Relaxed structures from a DFT study of N on C's site at the 30° Shockley partial in C (Fd-3m)

They can include metastable forms and reference structures, such as a clean host or a free molecule. Learned potentials proposed many of the starting structures, and made any amorphous part.

The defect in the dipole's cell (C575N, charge +1), relaxed in r2SCAN:
576
Lattice="13.4648 -12.3769 0.6472 12.7765 12.3769 -0.4994 0 0 10.0687" pbc="T T T"
C 7.856 5.919 -0.176
C 10.813 3.852 -0.057
C 16.621 4.382 -0.077
C 12.256 5.909 -0.054
C 16.611 5.913 -0.087
C 9.328 6.431 -0.109
C 18.056 6.432 -0.129
C 9.34 7.984 -0.091
C 9.403 1.783 -0.024
C 13.777 1.8 0.011
C 10.849 2.31 -0.018
C 15.213 2.32 -0.013
C 15.181 3.86 -0.045
C 12.267 4.368 -0.045
C 13.711 6.421 -0.05
C 13.718 7.961 -0.035
C 10.816 8.487 -0.042
C 15.169 8.47 -0.044
C 10.854 10.031 0.009
C 15.192 10.01 -0.007
C 12.328 10.546 0.033
C 8.116 -0.292 0.133
C 12.4 -0.261 0.084
C 9.509 0.237 0.076
C 8.142 -1.854 0.205
C 18.381 -4.36 0.308
C 6.736 -3.942 0.311
C 6.734 -2.455 0.303
C 5.28 -4.429 0.373
C 19.855 -3.829 0.378
C 19.854 -2.252 0.361
C 3.85 -1.86 0.468
C 21.375 -1.77 0.605
C 3.884 -0.282 0.56
C 2.502 0.25 0.624
C 2.628 1.815 0.742
C 25.876 -0.263 0.764
C 24.457 0.266 0.8
C 4.129 2.317 0.805
C 21.502 -0.218 0.87
C 4.161 3.863 0.864
C 21.667 2.388 0.993
C 21.682 3.911 1.008
C 5.644 4.359 0.978
C 7.121 6.446 1.045
C 20.23 1.904 1.115
C 8.607 3.843 1.139
C 18.788 4.411 1.109
C 18.783 5.931 1.106
C 6.025 -0.436 1.201
C 7.183 1.745 1.155
C 15.95 1.811 1.247
C 8.639 2.295 1.187
C 17.378 2.34 1.201
C 13.003 3.854 1.224
C 17.352 3.877 1.169
C 10.07 4.366 1.179
C 14.45 4.37 1.214
C 10.062 5.914 1.168
C 14.438 5.908 1.204
C 11.526 6.425 1.199
C 15.885 6.422 1.185
C 11.537 7.969 1.218
C 15.889 7.954 1.194
C 13 8.48 1.235
C 14.58 -0.256 1.332
C 18.893 -0.208 1.313
C 11.659 0.252 1.333
C 16.011 0.267 1.304
C 11.594 1.795 1.266
C 13.037 2.313 1.258
C 13.034 10.023 1.278
C 14.491 10.537 1.28
C 11.748 -10.543 1.385
C 13.205 -10.028 1.386
C 13.24 -8.486 1.428
C 14.703 -7.975 1.446
C 13.236 -3.858 1.44
C 13.202 -2.317 1.407
C 10.289 -1.816 1.418
C 14.645 -1.799 1.398
C 10.228 -0.272 1.36
C 7.346 0.203 1.351
C 10.35 -7.959 1.47
C 10.354 -6.427 1.48
C 14.714 -6.431 1.464
C 11.798 -5.911 1.46
C 16.177 -5.918 1.496
C 11.79 -4.374 1.451
C 16.169 -4.37 1.486
C 8.886 -3.882 1.495
C 17.633 -3.848 1.526
C 8.861 -2.345 1.464
C 17.601 -2.3 1.478
C 6.008 -1.909 1.55
C 19.057 -1.75 1.51
C 20.214 0.431 1.463
C 19.117 -6.451 1.62
C 7.457 -5.935 1.559
C 7.45 -4.416 1.556
C 20.596 -4.364 1.687
C 4.557 -3.916 1.657
C 4.572 -2.393 1.672
C 22.078 -3.868 1.8
C 4.736 0.213 1.794
C 22.11 -2.322 1.86
C 23.612 -1.82 1.922
C 1.782 -0.271 1.865
C 0.362 0.259 1.901
C 23.737 -0.255 2.04
C 22.356 0.276 2.104
C 4.864 1.765 2.059
C 22.388 1.854 2.196
C 6.385 2.247 2.304
C 6.385 3.824 2.286
C 20.959 4.424 2.291
C 7.856 5.92 2.341
C 19.504 2.45 2.362
C 19.503 3.937 2.354
C 7.858 4.355 2.357
C 16.624 4.381 2.44
C 16.612 5.913 2.43
C 9.328 6.432 2.408
C 18.057 6.431 2.388
C 9.339 7.985 2.428
C 18.123 0.287 2.531
C 9.394 1.782 2.496
C 13.78 1.8 2.527
C 18.097 1.849 2.459
C 10.846 2.308 2.501
C 15.215 2.32 2.504
C 10.812 3.851 2.46
C 15.183 3.86 2.472
C 12.267 4.367 2.472
C 12.256 5.909 2.463
C 13.711 6.422 2.467
C 13.72 7.963 2.482
C 10.815 8.488 2.478
C 15.174 8.473 2.473
C 10.851 10.032 2.528
C 15.204 10.015 2.508
C 13.912 -10.549 2.631
C 12.407 -0.26 2.6
C 16.73 -0.242 2.589
C 9.469 0.24 2.606
C 13.84 0.257 2.58
C 12.323 10.546 2.554
C 11.047 -10.016 2.671
C 15.385 -10.036 2.656
C 11.069 -8.477 2.707
C 15.424 -8.493 2.705
C 12.519 -7.968 2.697
C 12.534 -6.43 2.715
C 13.984 -5.912 2.716
C 9.617 -4.386 2.742
C 13.973 -4.371 2.708
C 11.056 -3.867 2.708
C 15.427 -3.856 2.721
C 11.028 -2.325 2.679
C 15.391 -2.314 2.682
C 8.119 -1.835 2.727
C 12.463 -1.804 2.654
C 16.837 -1.788 2.688
C 8.025 -0.301 2.661
C 16.899 -7.989 2.756
C 8.185 -6.438 2.796
C 16.91 -6.437 2.774
C 9.63 -5.916 2.75
C 18.382 -5.924 2.842
C 18.382 -4.361 2.824
C 6.716 -3.899 2.833
C 6.701 -2.354 2.824
C 5.277 -4.42 2.892
C 19.858 -3.832 2.894
C 19.861 -2.264 2.875
C 3.885 -1.859 2.982
C 21.397 -1.78 3.111
C 3.989 -0.302 3.065
C 2.549 0.245 3.124
C 20.27 0.428 3.174
C 25.866 -0.263 3.292
C 21.582 -0.224 3.321
C 24.446 0.266 3.328
C 2.64 1.81 3.254
C 4.134 2.309 3.317
C 4.164 3.86 3.378
C 20.256 1.901 3.539
C 21.677 2.395 3.491
C 21.684 3.914 3.52
C 5.645 4.358 3.494
C 18.788 4.412 3.636
C 18.782 5.931 3.63
C 7.121 6.447 3.563
C 7.161 1.738 3.682
C 8.632 2.289 3.706
C 17.376 2.34 3.724
C 8.603 3.84 3.657
C 13.004 3.854 3.74
C 17.351 3.877 3.692
C 10.069 4.364 3.696
C 14.45 4.37 3.731
C 10.061 5.912 3.685
C 14.437 5.907 3.721
C 11.526 6.424 3.716
C 15.884 6.421 3.702
C 11.538 7.968 3.734
C 15.887 7.952 3.713
C 18.969 -0.206 3.763
C 11.663 0.252 3.842
C 16.004 0.265 3.831
C 11.596 1.796 3.781
C 15.948 1.811 3.77
C 13.038 2.313 3.774
C 13.001 8.479 3.751
C 13.036 10.022 3.792
C 14.494 10.537 3.793
C 11.744 -10.542 3.906
C 13.202 -10.029 3.909
C 13.241 -8.479 3.944
C 13.201 -2.316 3.925
C 10.29 -1.815 3.929
C 14.643 -1.8 3.917
C 10.235 -0.27 3.867
C 14.576 -0.256 3.857
C 7.27 0.201 3.936
C 10.351 -7.959 3.984
C 14.704 -7.975 3.965
C 10.354 -6.43 4.003
C 14.709 -6.433 3.979
C 11.793 -5.908 3.965
C 16.179 -5.915 4.016
C 11.792 -4.373 3.974
C 16.171 -4.368 4.002
C 8.886 -3.882 4.006
C 13.236 -3.857 3.956
C 17.637 -3.845 4.042
C 8.863 -2.344 3.975
C 17.608 -2.294 3.992
C 19.079 -1.743 4.017
C 19.118 -6.452 4.136
C 7.456 -5.936 4.069
C 7.45 -4.417 4.063
C 20.595 -4.362 4.205
C 4.552 -3.92 4.179
C 4.561 -2.4 4.208
C 5.982 -1.906 4.16
C 22.076 -3.866 4.321
C 22.105 -2.314 4.382
C 23.6 -1.815 4.445
C 1.793 -0.272 4.37
C 4.657 0.219 4.378
C 0.373 0.257 4.407
C 5.969 -0.433 4.525
C 23.69 -0.251 4.575
C 22.251 0.297 4.634
C 4.843 1.775 4.588
C 22.354 1.856 4.717
C 6.378 2.259 4.824
C 6.382 3.827 4.805
C 20.961 4.415 4.807
C 19.537 2.349 4.875
C 19.521 3.894 4.866
C 7.858 4.356 4.875
C 7.857 5.919 4.858
C 16.61 5.913 4.947
C 9.328 6.431 4.925
C 18.055 6.432 4.905
C 9.34 7.984 4.944
C 18.214 0.295 5.038
C 9.403 1.783 5.01
C 13.777 1.8 5.045
C 18.119 1.83 4.972
C 10.849 2.31 5.017
C 15.212 2.32 5.022
C 10.813 3.852 4.977
C 15.181 3.86 4.989
C 12.267 4.368 4.989
C 16.621 4.382 4.957
C 12.256 5.909 4.981
C 13.711 6.421 4.985
C 13.718 7.961 5
C 10.816 8.487 4.993
C 15.169 8.471 4.991
C 10.854 10.031 5.043
C 15.192 10.01 5.027
C 13.916 -10.551 5.145
C 12.399 -0.26 5.119
C 16.769 -0.245 5.093
C 9.508 0.238 5.11
C 13.833 0.257 5.099
C 12.328 10.546 5.067
C 11.037 -10.021 5.191
C 15.389 -10.038 5.17
C 11.06 -8.474 5.227
C 15.427 -8.494 5.221
C 12.519 -7.984 5.217
N 12.527 -6.427 5.231
C 13.999 -5.908 5.235
C 13.966 -4.369 5.226
C 11.053 -3.863 5.227
C 15.43 -3.858 5.239
C 11.024 -2.322 5.195
C 15.392 -2.313 5.198
C 8.142 -1.853 5.24
C 12.459 -1.804 5.172
C 16.845 -1.788 5.203
C 8.116 -0.292 5.167
C 16.901 -7.99 5.271
C 8.18 -6.437 5.311
C 16.912 -6.437 5.291
C 9.625 -5.916 5.269
C 9.613 -4.384 5.259
C 18.382 -4.36 5.342
C 6.735 -3.941 5.346
C 6.734 -2.455 5.337
C 18.384 -5.924 5.358
C 5.279 -4.429 5.408
C 19.855 -3.828 5.413
C 19.854 -2.252 5.395
C 3.85 -1.86 5.502
C 21.375 -1.77 5.639
C 3.884 -0.282 5.595
C 2.502 0.25 5.658
C 25.876 -0.263 5.798
C 24.457 0.266 5.834
C 2.628 1.815 5.777
C 4.129 2.317 5.839
C 21.503 -0.218 5.905
C 4.162 3.863 5.899
C 21.667 2.388 6.027
C 21.68 3.911 6.042
C 5.644 4.359 6.012
C 20.23 1.904 6.149
C 18.788 4.411 6.144
C 18.782 5.931 6.14
C 7.121 6.446 6.079
C 6.025 -0.436 6.235
C 7.183 1.745 6.189
C 8.639 2.295 6.221
C 17.377 2.34 6.235
C 8.607 3.843 6.173
C 17.352 3.877 6.204
C 10.07 4.366 6.213
C 14.45 4.37 6.248
C 10.062 5.914 6.203
C 14.438 5.908 6.239
C 11.526 6.425 6.234
C 15.885 6.422 6.219
C 15.888 7.954 6.229
C 18.893 -0.208 6.348
C 16.011 0.267 6.339
C 11.594 1.795 6.301
C 15.95 1.81 6.282
C 13.037 2.313 6.292
C 13.003 3.854 6.258
C 11.537 7.97 6.252
C 13 8.48 6.269
C 13.034 10.023 6.312
C 14.491 10.537 6.314
C 11.748 -10.542 6.42
C 13.204 -10.029 6.418
C 13.202 -2.316 6.441
C 14.645 -1.8 6.433
C 10.228 -0.271 6.394
C 14.58 -0.256 6.366
C 7.346 0.203 6.386
C 11.659 0.252 6.367
C 13.241 -8.479 6.468
C 10.349 -7.961 6.507
C 14.704 -7.976 6.48
C 10.353 -6.43 6.509
C 14.709 -6.434 6.503
C 11.793 -5.906 6.509
C 16.178 -5.917 6.528
C 11.792 -4.372 6.48
C 16.169 -4.37 6.521
C 8.885 -3.881 6.53
C 13.237 -3.857 6.477
C 8.861 -2.344 6.498
C 17.6 -2.3 6.512
C 10.288 -1.815 6.452
C 19.057 -1.75 6.544
C 20.214 0.431 6.498
C 7.456 -5.935 6.593
C 7.45 -4.416 6.59
C 17.633 -3.848 6.56
C 6.008 -1.909 6.584
C 19.118 -6.451 6.654
C 20.596 -4.364 6.721
C 4.556 -3.916 6.691
C 4.572 -2.393 6.706
C 22.079 -3.868 6.835
C 4.736 0.213 6.829
C 22.11 -2.322 6.894
C 1.781 -0.271 6.899
C 0.362 0.259 6.934
C 23.612 -1.82 6.956
C 23.737 -0.255 7.075
C 22.356 0.276 7.138
C 4.864 1.765 7.094
C 22.388 1.854 7.231
C 6.385 2.247 7.338
C 6.385 3.824 7.321
C 20.959 4.424 7.326
C 19.504 2.45 7.397
C 19.503 3.937 7.388
C 7.858 4.355 7.391
C 7.856 5.92 7.376
C 9.328 6.432 7.443
C 18.057 6.431 7.422
C 9.394 1.782 7.53
C 18.097 1.849 7.493
C 10.846 2.308 7.535
C 15.215 2.32 7.538
C 10.812 3.851 7.495
C 15.183 3.86 7.506
C 12.267 4.367 7.507
C 16.624 4.381 7.474
C 12.256 5.909 7.498
C 16.612 5.913 7.464
C 13.711 6.422 7.502
C 9.339 7.985 7.462
C 13.72 7.963 7.517
C 10.815 8.488 7.512
C 15.174 8.473 7.507
C 15.204 10.015 7.542
C 12.407 -0.26 7.635
C 16.73 -0.242 7.623
C 9.469 0.24 7.641
C 13.84 0.257 7.615
C 18.123 0.287 7.566
C 13.78 1.8 7.562
C 10.851 10.032 7.563
C 12.324 10.546 7.588
C 13.911 -10.548 7.665
C 11.047 -10.016 7.707
C 15.385 -10.036 7.69
C 11.069 -8.477 7.744
C 15.424 -8.493 7.742
C 12.519 -7.968 7.735
C 12.534 -6.43 7.747
C 13.973 -4.371 7.745
C 11.056 -3.867 7.746
C 11.028 -2.325 7.71
C 15.391 -2.314 7.717
C 12.462 -1.804 7.689
C 16.837 -1.788 7.723
C 8.025 -0.301 7.695
C 16.899 -7.988 7.789
C 8.184 -6.438 7.827
C 16.91 -6.437 7.809
C 9.63 -5.916 7.788
C 13.984 -5.912 7.754
C 9.617 -4.386 7.776
C 15.427 -3.856 7.757
C 8.119 -1.835 7.762
C 18.383 -5.924 7.874
C 5.277 -4.42 7.926
C 18.382 -4.361 7.859
C 6.716 -3.899 7.867
C 19.858 -3.832 7.928
C 6.701 -2.354 7.858
C 19.861 -2.264 7.909
C 3.885 -1.859 8.017
C 21.397 -1.78 8.145
C 3.988 -0.302 8.099
C 2.549 0.246 8.158
C 20.27 0.428 8.209
C 25.866 -0.262 8.326
C 2.639 1.81 8.288
C 21.582 -0.224 8.356
C 24.446 0.267 8.363
C 4.134 2.309 8.351
C 4.164 3.86 8.413
C 21.677 2.395 8.526
C 5.645 4.358 8.528
C 20.256 1.901 8.573
C 21.686 3.914 8.555
C 7.121 6.447 8.597
C 7.161 1.738 8.716
C 8.632 2.289 8.741
C 8.603 3.84 8.691
C 17.351 3.878 8.727
C 10.069 4.364 8.73
C 18.788 4.412 8.671
C 10.061 5.912 8.72
C 18.783 5.931 8.664
C 15.884 6.421 8.736
C 15.887 7.952 8.747
C 18.969 -0.206 8.798
C 11.596 1.795 8.816
C 15.949 1.811 8.804
C 13.038 2.313 8.808
C 17.376 2.34 8.758
C 13.004 3.854 8.775
C 14.45 4.37 8.765
C 14.437 5.907 8.756
C 11.526 6.424 8.751
C 11.538 7.969 8.769
C 13.001 8.479 8.785
C 13.036 10.022 8.827
C 14.494 10.537 8.827
C 11.745 -10.542 8.941
C 13.203 -10.027 8.941
C 10.235 -0.271 8.901
C 14.576 -0.256 8.891
C 11.663 0.252 8.876
C 16.004 0.266 8.866
C 13.239 -8.485 8.983
C 10.351 -7.957 9.021
C 14.702 -7.974 8.999
C 10.355 -6.426 9.032
C 14.714 -6.43 9.018
C 11.799 -5.91 9.012
C 16.178 -5.917 9.048
C 11.79 -4.374 9.003
C 16.171 -4.368 9.038
C 8.887 -3.882 9.041
C 13.236 -3.858 8.994
C 8.863 -2.345 9.01
C 13.201 -2.317 8.96
C 17.608 -2.294 9.027
C 10.29 -1.816 8.963
C 14.644 -1.799 8.952
C 7.27 0.201 8.97
C 7.457 -5.936 9.103
C 7.451 -4.417 9.097
C 17.636 -3.845 9.076
C 19.079 -1.743 9.052
C 19.118 -6.452 9.171
C 20.594 -4.362 9.24
C 4.553 -3.92 9.213
C 4.561 -2.4 9.242
C 5.983 -1.906 9.195
C 22.076 -3.866 9.355
C 22.105 -2.314 9.416
C 1.793 -0.272 9.405
C 4.657 0.219 9.412
C 0.373 0.258 9.441
C 23.6 -1.815 9.479
C 5.969 -0.433 9.559
C 23.69 -0.251 9.609
C 4.843 1.775 9.622
C 22.251 0.296 9.668
C 22.354 1.854 9.751
C 6.381 3.827 9.839
C 20.961 4.415 9.842
C 6.378 2.259 9.858
C 19.537 2.349 9.91
C 19.522 3.894 9.901
C 7.857 4.356 9.909
C 18.12 1.83 10.006
C 16.77 -0.244 10.127
C 13.833 0.256 10.133
C 18.214 0.296 10.072
C 13.916 -10.551 10.179
C 11.034 -10.02 10.225
C 15.388 -10.037 10.205
C 11.024 -2.324 10.229
C 15.394 -2.312 10.232
C 12.459 -1.804 10.206
C 16.846 -1.786 10.237
C 11.065 -8.479 10.261
C 15.426 -8.494 10.256
C 12.518 -7.968 10.251
C 16.9 -7.99 10.306
C 8.182 -6.437 10.345
C 12.53 -6.428 10.266
C 16.912 -6.437 10.325
C 9.626 -5.917 10.303
C 13.983 -5.913 10.27
C 9.615 -4.385 10.293
C 13.973 -4.371 10.261
C 11.055 -3.864 10.262
C 15.428 -3.855 10.273
C 18.383 -5.924 10.392
